Relaxed structures from a DFT study of Pt(MeCp)Me3 adsorbed on hydroxylated anatase TiO2(001), with 4.7 terminal OH per nm²

They can include metastable forms and reference structures, such as a clean host or a free molecule. Learned potentials proposed many of the starting structures, and made any amorphous part.

A slab (C9H28O78PtTi36), relaxed in r2SCAN+rVV10 with the first 63 atoms held:
152
Lattice="11.3252 0 0 0 11.3252 0 0 0 33" pbc="T T F"
H 8.209 0.358 5
H 1.219 0.565 5.51
H 5.074 3.08 5.616
O 7.602 0.597 5.709
H 11.316 2.146 5.725
O 0.296 0.587 5.818
O 3.492 0.589 5.821
H 3.692 1.567 5.768
H 7.426 2.144 5.76
O 11.254 3.138 5.788
O 4.137 3.077 5.883
O 7.269 3.125 5.881
O 0.017 5.879 6.621
O 3.733 5.895 6.627
O 7.56 5.909 6.598
O 11.28 9.149 6.622
O 3.805 9.166 6.598
O 7.571 9.197 6.658
Ti 11.31 4.165 7.205
Ti 3.755 10.856 7.22
Ti 7.536 10.867 7.233
Ti 3.772 4.221 7.28
Ti 7.527 4.213 7.252
Ti 11.322 10.812 7.269
Ti -0.001 7.499 7.414
Ti 3.772 7.538 7.405
Ti 7.549 7.511 7.417
O 9.453 11.131 7.65
O 5.666 11.151 7.643
O 1.909 3.917 7.657
O 9.411 4.004 7.693
O 5.644 4.198 7.778
O 5.663 7.532 7.775
O 9.434 7.519 7.785
O 1.884 7.566 7.78
O 1.871 10.9 7.752
O 3.765 3.738 9.233
O 7.541 3.722 9.218
O 11.323 3.737 9.187
O 7.551 11.246 9.197
O 11.315 11.25 9.237
O 3.781 11.277 9.204
O 3.774 7.502 9.328
O 7.546 7.479 9.333
O 11.324 7.494 9.337
Ti 1.874 3.714 9.639
Ti 9.431 3.734 9.633
Ti 5.655 11.305 9.639
Ti 9.438 11.298 9.65
Ti 5.659 3.75 9.663
Ti 1.887 7.501 9.727
Ti 5.658 7.518 9.728
Ti 9.437 7.51 9.728
Ti 1.89 11.271 9.658
O 1.877 1.839 10.058
O 5.665 1.846 10.059
O 9.434 1.844 10.06
O 1.883 5.615 10.093
O 5.657 5.631 10.125
O 9.435 5.617 10.103
O 1.894 9.389 10.119
O 5.66 9.404 10.093
O 9.427 9.398 10.096
O 1.89 11.293 11.648
O 5.652 11.285 11.603
O 9.427 11.298 11.637
O 1.873 3.721 11.672
O 5.659 3.727 11.694
O 9.434 3.728 11.681
O 1.88 7.506 11.691
O 5.658 7.519 11.695
O 9.432 7.516 11.68
Ti 1.884 9.408 12.038
Ti 5.657 9.41 12.029
Ti 9.426 9.417 12.027
Ti 1.882 1.846 12.113
Ti 5.655 1.83 12.079
Ti 9.435 1.864 12.103
Ti 1.881 5.59 12.107
Ti 5.661 5.591 12.122
Ti 9.43 5.604 12.114
O 3.771 9.435 12.434
O 7.542 9.425 12.43
O 11.317 9.443 12.422
O 7.546 1.833 12.51
O 3.771 1.857 12.528
O -0.001 5.617 12.535
O 3.771 5.632 12.545
O 11.313 1.833 12.559
O 7.541 5.618 12.564
O 5.667 1.388 13.966
O 9.447 5.926 14.044
O 1.879 9.405 13.987
O 5.655 9.409 13.987
O 9.433 9.37 13.98
O 1.899 1.61 14.059
O 9.399 1.66 14.078
O 1.883 5.846 14.067
O 5.642 5.803 14.103
Ti 11.316 9.436 14.336
Ti 3.769 9.417 14.351
Ti 7.542 9.386 14.353
Ti 3.785 1.389 14.498
Ti 7.539 1.365 14.47
Ti 11.321 1.438 14.54
Ti 0 6.102 14.502
Ti 3.777 6.072 14.513
Ti 7.554 6.055 14.543
O 3.75 7.744 15.118
O 0.024 7.767 15.124
O 7.583 11.024 15.142
O 11.303 11.048 15.145
O 7.528 7.756 15.159
O 3.746 11.025 15.168
O 0.007 2.491 15.937
O 4.057 2.488 15.861
O 7.169 2.507 15.865
H 3.888 3.469 15.975
H 11.299 3.482 16.045
H 7.564 4.037 16.01
O 3.69 5.011 16.022
O 7.659 5.03 15.973
O 11.283 5.06 15.999
H 6.224 2.514 16.107
H 3.041 5.251 16.701
H 9.423 7.654 16.812
H 11.096 5.462 16.871
H 1.655 6.688 17.355
H 0.2 9.137 17.651
C 9.68 7.882 17.834
H 9.706 4.527 18.206
H 1.744 5.114 18.219
H 7.654 5.976 18.166
C 1.596 6.192 18.328
C 10.766 8.695 18.279
H 11.31 3.947 18.714
H 6.808 7.378 18.805
C 10.481 4.607 18.973
H 2.377 6.592 18.976
C 7.656 6.708 18.973
C 8.92 7.495 18.988
Pt 11.066 6.588 19.168
C 10.702 8.804 19.691
H 10.062 4.28 19.926
H 7.497 6.196 19.923
C 9.561 8.051 20.127
H 0.052 9.363 20.318
H 1.212 4.965 20.68
C 0.66 5.881 20.883
H 9.229 7.934 21.148
H 1.348 6.643 21.252
H 11.22 5.68 21.633

A slab (C9H28O78PtTi36), relaxed in r2SCAN+rVV10 with the first 63 atoms held:
152
Lattice="11.3252 0 0 0 11.3252 0 0 0 33" pbc="T T F"
H 8.209 0.358 5
H 1.219 0.565 5.51
H 5.074 3.08 5.616
O 7.602 0.597 5.709
H 11.316 2.146 5.725
O 0.296 0.587 5.818
O 3.492 0.589 5.821
H 3.692 1.567 5.768
H 7.426 2.144 5.76
O 11.254 3.138 5.788
O 4.137 3.077 5.883
O 7.269 3.125 5.881
O 0.017 5.879 6.621
O 3.733 5.895 6.627
O 7.56 5.909 6.598
O 11.28 9.149 6.622
O 3.805 9.166 6.598
O 7.571 9.197 6.658
Ti 11.31 4.165 7.205
Ti 3.755 10.856 7.22
Ti 7.536 10.867 7.233
Ti 3.772 4.221 7.28
Ti 7.527 4.213 7.252
Ti 11.322 10.812 7.269
Ti -0.001 7.499 7.414
Ti 3.772 7.538 7.405
Ti 7.549 7.511 7.417
O 9.453 11.131 7.65
O 5.666 11.151 7.643
O 1.909 3.917 7.657
O 9.411 4.004 7.693
O 5.644 4.198 7.778
O 5.663 7.532 7.775
O 9.434 7.519 7.785
O 1.884 7.566 7.78
O 1.871 10.9 7.752
O 3.765 3.738 9.233
O 7.541 3.722 9.218
O 11.323 3.737 9.187
O 7.551 11.246 9.197
O 11.315 11.25 9.237
O 3.781 11.277 9.204
O 3.774 7.502 9.328
O 7.546 7.479 9.333
O 11.324 7.494 9.337
Ti 1.874 3.714 9.639
Ti 9.431 3.734 9.633
Ti 5.655 11.305 9.639
Ti 9.438 11.298 9.65
Ti 5.659 3.75 9.663
Ti 1.887 7.501 9.727
Ti 5.658 7.518 9.728
Ti 9.437 7.51 9.728
Ti 1.89 11.271 9.658
O 1.877 1.839 10.058
O 5.665 1.846 10.059
O 9.434 1.844 10.06
O 1.883 5.615 10.093
O 5.657 5.631 10.125
O 9.435 5.617 10.103
O 1.894 9.389 10.119
O 5.66 9.404 10.093
O 9.427 9.398 10.096
O 5.646 11.286 11.604
O 9.444 11.296 11.639
O 1.872 3.721 11.674
O 5.668 3.723 11.694
O 9.428 3.727 11.678
O 1.887 7.51 11.675
O 5.658 7.517 11.699
O 9.425 7.509 11.685
O 1.883 11.292 11.652
Ti 1.886 9.411 12.039
Ti 5.656 9.409 12.031
Ti 9.429 9.415 12.028
Ti 5.656 1.829 12.078
Ti 1.888 1.855 12.106
Ti 9.434 1.869 12.095
Ti 1.877 5.607 12.1
Ti 5.664 5.589 12.126
Ti 9.429 5.605 12.126
O 3.77 9.415 12.438
O 7.543 9.415 12.423
O 11.322 9.382 12.425
O 3.769 1.849 12.528
O 7.554 1.813 12.507
O 11.315 1.824 12.547
O 3.774 5.618 12.534
O 11.319 5.602 12.543
O 7.537 5.619 12.577
O 5.672 1.413 13.97
O 1.89 5.997 14.007
O 1.879 9.432 13.995
O 9.433 9.411 13.973
O 5.661 9.465 13.982
O 1.892 1.651 14.072
O 9.412 1.717 14.094
O 5.629 5.788 14.116
O 9.445 5.883 14.064
Ti 7.544 9.401 14.347
Ti 11.318 9.4 14.34
Ti 3.772 9.429 14.358
Ti 3.791 1.405 14.506
Ti 7.541 1.382 14.472
Ti 11.322 1.429 14.513
Ti 0.002 6.09 14.515
Ti 3.768 6.093 14.488
Ti 7.553 6.058 14.559
O 3.796 7.772 15.117
O 7.525 7.774 15.134
O 7.608 11.049 15.143
O 11.282 11.087 15.103
O 11.311 7.794 15.152
O 3.748 11.052 15.169
O 4.082 2.497 15.88
O 7.167 2.502 15.887
O 0.176 5.029 15.916
O 3.454 4.975 15.929
O 0.02 2.479 16.006
H 3.867 3.475 15.954
H 0.094 4.035 16.007
H 7.521 4.053 16.031
O 7.611 5.044 15.993
H 6.22 2.501 16.125
H 2.537 4.989 16.251
H 0.2 2.101 16.897
H 1.374 0.075 17.059
H 9.51 0.773 17.207
H 9.4 3.538 17.595
H 2.673 1.098 17.713
C 1.86 0.421 17.973
H 2.143 3.103 18.097
C 9.712 0.836 18.265
H 0.537 3.837 18.345
H 2.273 10.883 18.498
C 9.085 3.335 18.619
H 7.994 3.392 18.638
C 1.298 3.187 18.784
H 10.299 10.059 18.793
C 9.537 1.993 19.08
C 10.101 11.071 19.113
Pt 0.459 1.337 19.194
H 9.472 4.127 19.262
H 1.648 3.639 19.712
H 2.933 1.558 20.143
C 10.172 0.231 20.439
C 9.839 1.623 20.425
C 1.993 1.221 20.575
H 2.096 0.183 20.895
H 9.785 2.276 21.283
H 10.457 10.983 21.308
H 1.74 1.85 21.429

A slab (C9H28O78PtTi36), relaxed in r2SCAN+rVV10 with the first 63 atoms held:
152
Lattice="11.3252 0 0 0 11.3252 0 0 0 33" pbc="T T F"
H 8.209 0.358 5
H 1.219 0.565 5.51
H 5.074 3.08 5.616
O 7.602 0.597 5.709
H 11.316 2.146 5.725
O 0.296 0.587 5.818
O 3.492 0.589 5.821
H 3.692 1.567 5.768
H 7.426 2.144 5.76
O 11.254 3.138 5.788
O 4.137 3.077 5.883
O 7.269 3.125 5.881
O 0.017 5.879 6.621
O 3.733 5.895 6.627
O 7.56 5.909 6.598
O 11.28 9.149 6.622
O 3.805 9.166 6.598
O 7.571 9.197 6.658
Ti 11.31 4.165 7.205
Ti 3.755 10.856 7.22
Ti 7.536 10.867 7.233
Ti 3.772 4.221 7.28
Ti 7.527 4.213 7.252
Ti 11.322 10.812 7.269
Ti -0.001 7.499 7.414
Ti 3.772 7.538 7.405
Ti 7.549 7.511 7.417
O 9.453 11.131 7.65
O 5.666 11.151 7.643
O 1.909 3.917 7.657
O 9.411 4.004 7.693
O 5.644 4.198 7.778
O 5.663 7.532 7.775
O 9.434 7.519 7.785
O 1.884 7.566 7.78
O 1.871 10.9 7.752
O 3.765 3.738 9.233
O 7.541 3.722 9.218
O 11.323 3.737 9.187
O 7.551 11.246 9.197
O 11.315 11.25 9.237
O 3.781 11.277 9.204
O 3.774 7.502 9.328
O 7.546 7.479 9.333
O 11.324 7.494 9.337
Ti 1.874 3.714 9.639
Ti 9.431 3.734 9.633
Ti 5.655 11.305 9.639
Ti 9.438 11.298 9.65
Ti 5.659 3.75 9.663
Ti 1.887 7.501 9.727
Ti 5.658 7.518 9.728
Ti 9.437 7.51 9.728
Ti 1.89 11.271 9.658
O 1.877 1.839 10.058
O 5.665 1.846 10.059
O 9.434 1.844 10.06
O 1.883 5.615 10.093
O 5.657 5.631 10.125
O 9.435 5.617 10.103
O 1.894 9.389 10.119
O 5.66 9.404 10.093
O 9.427 9.398 10.096
O 5.649 11.287 11.606
O 9.441 11.296 11.639
O 1.876 3.721 11.671
O 5.672 3.722 11.693
O 9.421 3.726 11.675
O 1.888 7.51 11.676
O 5.655 7.519 11.7
O 9.432 7.51 11.688
O 1.883 11.292 11.655
Ti 1.889 9.411 12.038
Ti 5.655 9.409 12.031
Ti 9.43 9.416 12.03
Ti 5.656 1.829 12.082
Ti 1.888 1.857 12.107
Ti 9.429 1.869 12.092
Ti 1.881 5.606 12.099
Ti 5.669 5.587 12.124
Ti 9.43 5.603 12.124
O 3.77 9.419 12.442
O 7.544 9.41 12.423
O 11.324 9.387 12.427
O 3.768 1.843 12.527
O 7.553 1.807 12.511
O 11.311 1.825 12.54
O 3.779 5.618 12.528
O 11.321 5.595 12.536
O 7.54 5.628 12.57
O 5.67 1.443 13.981
O 1.893 5.979 14.006
O 1.881 9.412 13.996
O 9.435 9.43 13.976
O 5.66 9.477 13.983
O 1.886 1.69 14.076
O 9.412 1.741 14.097
O 5.637 5.76 14.117
O 9.447 5.848 14.065
Ti 7.539 9.405 14.343
Ti 11.323 9.403 14.336
Ti 3.769 9.427 14.363
Ti 3.786 1.417 14.51
Ti 7.541 1.394 14.484
Ti 11.313 1.452 14.506
Ti 0.005 6.069 14.508
Ti 3.779 6.079 14.483
Ti 7.557 6.049 14.562
O 3.823 7.759 15.093
O 7.532 7.772 15.117
O 11.294 7.773 15.114
O 7.602 11.056 15.139
O 11.313 11.108 15.063
O 3.736 11.061 15.16
O 4.05 2.489 15.902
O 7.178 2.505 15.906
O 0.182 5.041 15.943
O 3.449 4.977 15.934
O 11.324 2.474 16.045
H 3.848 3.469 15.977
O 7.623 5.056 16.007
H 0.063 4.058 16.061
H 7.556 4.067 16.069
H 6.234 2.518 16.151
H 2.524 5.007 16.231
H 9.642 9.467 16.536
H 1.687 8.582 16.723
H 0.384 2.053 16.83
H 1.404 0.328 17.094
H 9.47 0.812 17.358
H 2.837 9.735 17.456
C 9.81 9.36 17.594
C 2.07 8.986 17.661
H 10.494 7.241 17.808
H 7.953 0.406 18.14
C 1.268 0.307 18.177
H 2.517 8.171 18.233
C 9.037 0.417 18.279
C 10.217 8.174 18.277
H 0.551 1.07 18.506
H 2.229 0.512 18.649
C 9.537 10.37 18.569
Pt 0.494 9.8 18.713
H 9.263 1.106 19.093
C 10.215 8.447 19.665
C 9.796 9.809 19.848
H 2.855 10.046 19.908
C 1.843 9.876 20.271
H 10.474 7.752 20.449
H 1.813 8.923 20.802
H 9.675 10.318 20.792
H 1.564 10.683 20.95

A slab (C9H28O78PtTi36), relaxed in r2SCAN+rVV10 with the first 63 atoms held:
152
Lattice="11.3252 0 0 0 11.3252 0 0 0 33" pbc="T T F"
H 8.209 0.358 5
H 1.219 0.565 5.51
H 5.074 3.08 5.616
O 7.602 0.597 5.709
H 11.316 2.146 5.725
O 0.296 0.587 5.818
O 3.492 0.589 5.821
H 3.692 1.567 5.768
H 7.426 2.144 5.76
O 11.254 3.138 5.788
O 4.137 3.077 5.883
O 7.269 3.125 5.881
O 0.017 5.879 6.621
O 3.733 5.895 6.627
O 7.56 5.909 6.598
O 11.28 9.149 6.622
O 3.805 9.166 6.598
O 7.571 9.197 6.658
Ti 11.31 4.165 7.205
Ti 3.755 10.856 7.22
Ti 7.536 10.867 7.233
Ti 3.772 4.221 7.28
Ti 7.527 4.213 7.252
Ti 11.322 10.812 7.269
Ti -0.001 7.499 7.414
Ti 3.772 7.538 7.405
Ti 7.549 7.511 7.417
O 9.453 11.131 7.65
O 5.666 11.151 7.643
O 1.909 3.917 7.657
O 9.411 4.004 7.693
O 5.644 4.198 7.778
O 5.663 7.532 7.775
O 9.434 7.519 7.785
O 1.884 7.566 7.78
O 1.871 10.9 7.752
O 3.765 3.738 9.233
O 7.541 3.722 9.218
O 11.323 3.737 9.187
O 7.551 11.246 9.197
O 11.315 11.25 9.237
O 3.781 11.277 9.204
O 3.774 7.502 9.328
O 7.546 7.479 9.333
O 11.324 7.494 9.337
Ti 1.874 3.714 9.639
Ti 9.431 3.734 9.633
Ti 5.655 11.305 9.639
Ti 9.438 11.298 9.65
Ti 5.659 3.75 9.663
Ti 1.887 7.501 9.727
Ti 5.658 7.518 9.728
Ti 9.437 7.51 9.728
Ti 1.89 11.271 9.658
O 1.877 1.839 10.058
O 5.665 1.846 10.059
O 9.434 1.844 10.06
O 1.883 5.615 10.093
O 5.657 5.631 10.125
O 9.435 5.617 10.103
O 1.894 9.389 10.119
O 5.66 9.404 10.093
O 9.427 9.398 10.096
O 5.654 11.287 11.606
O 9.443 11.297 11.638
O 1.873 3.72 11.673
O 5.666 3.723 11.693
O 9.433 3.726 11.68
O 1.889 7.508 11.681
O 5.657 7.518 11.697
O 9.427 7.512 11.682
O 1.883 11.292 11.651
Ti 1.886 9.409 12.038
Ti 5.658 9.41 12.03
Ti 9.431 9.416 12.028
Ti 5.658 1.831 12.079
Ti 1.891 1.853 12.106
Ti 9.436 1.868 12.096
Ti 1.877 5.602 12.106
Ti 5.664 5.591 12.124
Ti 9.43 5.606 12.122
O 3.771 9.418 12.434
O 7.545 9.407 12.423
O 11.322 9.385 12.425
O 3.772 1.842 12.529
O 7.557 1.815 12.51
O 3.774 5.619 12.536
O 11.32 5.606 12.541
O 11.317 1.821 12.551
O 7.537 5.614 12.571
O 5.674 1.439 13.978
O 9.44 5.918 14.047
O 1.891 5.955 14.027
O 1.881 9.44 13.99
O 9.435 9.427 13.976
O 5.659 9.46 13.981
O 1.895 1.653 14.072
O 9.415 1.709 14.096
O 5.634 5.803 14.109
Ti 7.545 9.399 14.345
Ti 11.32 9.415 14.341
Ti 3.772 9.43 14.353
Ti 0.004 1.437 14.518
Ti 3.792 1.404 14.509
Ti 7.545 1.385 14.476
Ti 3.771 6.093 14.492
Ti 11.321 6.108 14.512
Ti 7.554 6.063 14.552
O 3.782 7.772 15.112
O 7.526 7.779 15.139
O 7.589 11.05 15.138
O 11.303 11.096 15.114
O 11.322 7.811 15.152
O 3.75 11.051 15.171
O 4.062 2.478 15.899
O 7.195 2.494 15.91
O 0.073 5.062 15.924
O 0.019 2.515 15.99
H 3.901 3.466 15.962
H 7.533 4.047 16.023
H 0.022 4.062 15.979
O 3.553 4.982 15.954
O 7.629 5.037 15.975
H 6.256 2.488 16.171
H 2.697 5.016 16.406
H 0.236 2.256 16.91
H 9.49 0.585 17.067
H 0.623 0.234 17.588
H 2.205 1.043 17.709
H 9.426 3.317 17.712
H 2.478 3.11 17.925
H 8.054 0.32 18.039
H 1.149 4.309 17.985
C 9.143 0.4 18.084
C 1.345 0.681 18.276
H 9.541 10.765 18.414
C 1.732 3.587 18.562
C 9.637 2.881 18.678
C 9.539 1.499 19.008
H 1.686 11.233 18.966
Pt 0.424 2.191 19.359
H 2.243 4.111 19.371
C 9.984 3.6 19.87
H 10.124 4.667 19.943
H 2.928 1.756 20.141
C 9.85 1.36 20.395
C 1.984 1.856 20.674
C 10.107 2.666 20.923
H 9.842 0.436 20.951
H 1.782 0.938 21.228
H 2.047 2.698 21.364
H 10.376 2.893 21.944

A slab (H12O78Ti36), relaxed in r2SCAN+rVV10 with the first 63 atoms held:
126
Lattice="11.3252 0 0 0 11.3252 0 0 0 29" pbc="T T F"
H 8.209 0.358 5
H 1.219 0.565 5.51
H 5.074 3.08 5.616
O 7.602 0.597 5.709
H 11.316 2.146 5.725
O 0.296 0.587 5.818
O 3.492 0.589 5.821
H 3.692 1.567 5.768
H 7.426 2.144 5.76
O 11.254 3.138 5.788
O 4.137 3.077 5.883
O 7.269 3.125 5.881
O 0.017 5.879 6.621
O 3.733 5.895 6.627
O 7.56 5.909 6.598
O 11.28 9.149 6.622
O 3.805 9.166 6.598
O 7.571 9.197 6.658
Ti 11.31 4.165 7.205
Ti 3.755 10.856 7.22
Ti 7.536 10.867 7.233
Ti 3.772 4.221 7.28
Ti 7.527 4.213 7.252
Ti 11.322 10.812 7.269
Ti -0.001 7.499 7.414
Ti 3.772 7.538 7.405
Ti 7.549 7.511 7.417
O 9.453 11.131 7.65
O 5.666 11.151 7.643
O 1.909 3.917 7.657
O 9.411 4.004 7.693
O 5.644 4.198 7.778
O 5.663 7.532 7.775
O 9.434 7.519 7.785
O 1.884 7.566 7.78
O 1.871 10.9 7.752
O 3.765 3.738 9.233
O 7.541 3.722 9.218
O 11.323 3.737 9.187
O 7.551 11.246 9.197
O 11.315 11.25 9.237
O 3.781 11.277 9.204
O 3.774 7.502 9.328
O 7.546 7.479 9.333
O 11.324 7.494 9.337
Ti 1.874 3.714 9.639
Ti 9.431 3.734 9.633
Ti 5.655 11.305 9.639
Ti 9.438 11.298 9.65
Ti 5.659 3.75 9.663
Ti 1.887 7.501 9.727
Ti 5.658 7.518 9.728
Ti 9.437 7.51 9.728
Ti 1.89 11.271 9.658
O 1.877 1.839 10.058
O 5.665 1.846 10.059
O 9.434 1.844 10.06
O 1.883 5.615 10.093
O 5.657 5.631 10.125
O 9.435 5.617 10.103
O 1.894 9.389 10.119
O 5.66 9.404 10.093
O 9.427 9.398 10.096
O 1.888 11.292 11.648
O 5.656 11.285 11.601
O 9.433 11.3 11.639
O 1.875 3.724 11.671
O 5.655 3.73 11.693
O 9.439 3.733 11.682
O 1.889 7.501 11.695
O 5.656 7.516 11.698
O 9.421 7.518 11.674
Ti 1.881 9.407 12.04
Ti 5.659 9.41 12.031
Ti 9.428 9.421 12.029
Ti 1.886 1.842 12.112
Ti 5.659 1.827 12.077
Ti 9.442 1.868 12.105
Ti 1.877 5.587 12.107
Ti 5.661 5.589 12.126
Ti 9.425 5.611 12.105
O 3.772 9.441 12.431
O 7.542 9.429 12.429
O 11.318 9.428 12.422
O 7.552 1.837 12.507
O 3.776 1.858 12.521
O -0.001 5.64 12.521
O 11.319 1.835 12.555
O 3.765 5.643 12.562
O 7.535 5.62 12.564
O 5.672 1.373 13.955
O 9.447 5.964 14.021
O 1.881 9.403 13.984
O 5.655 9.405 13.986
O 9.432 9.371 13.976
O 1.908 1.601 14.051
O 9.407 1.678 14.082
O 1.862 5.771 14.105
O 5.647 5.755 14.128
Ti 3.769 9.409 14.346
Ti 11.316 9.423 14.342
Ti 7.545 9.387 14.353
Ti 0.006 1.43 14.539
Ti 3.793 1.379 14.491
Ti 7.543 1.371 14.464
Ti 3.78 6.044 14.522
Ti 7.56 6.054 14.548
Ti 11.321 6.097 14.489
O 3.747 7.719 15.091
O 0.024 7.764 15.119
O 7.52 7.753 15.147
O 7.588 11.03 15.135
O 11.301 11.047 15.134
O 3.751 11.016 15.16
O 4.081 2.479 15.849
O 7.157 2.529 15.84
O 0.058 2.466 15.95
H 0.009 3.459 16.024
H 3.905 3.457 15.978
H 7.607 4.042 16.006
O 3.685 4.99 16.047
O 7.793 5.022 15.97
O 11.071 5.023 15.973
H 6.213 2.532 16.087
H 10.167 5.068 16.328
H 2.993 5.176 16.692
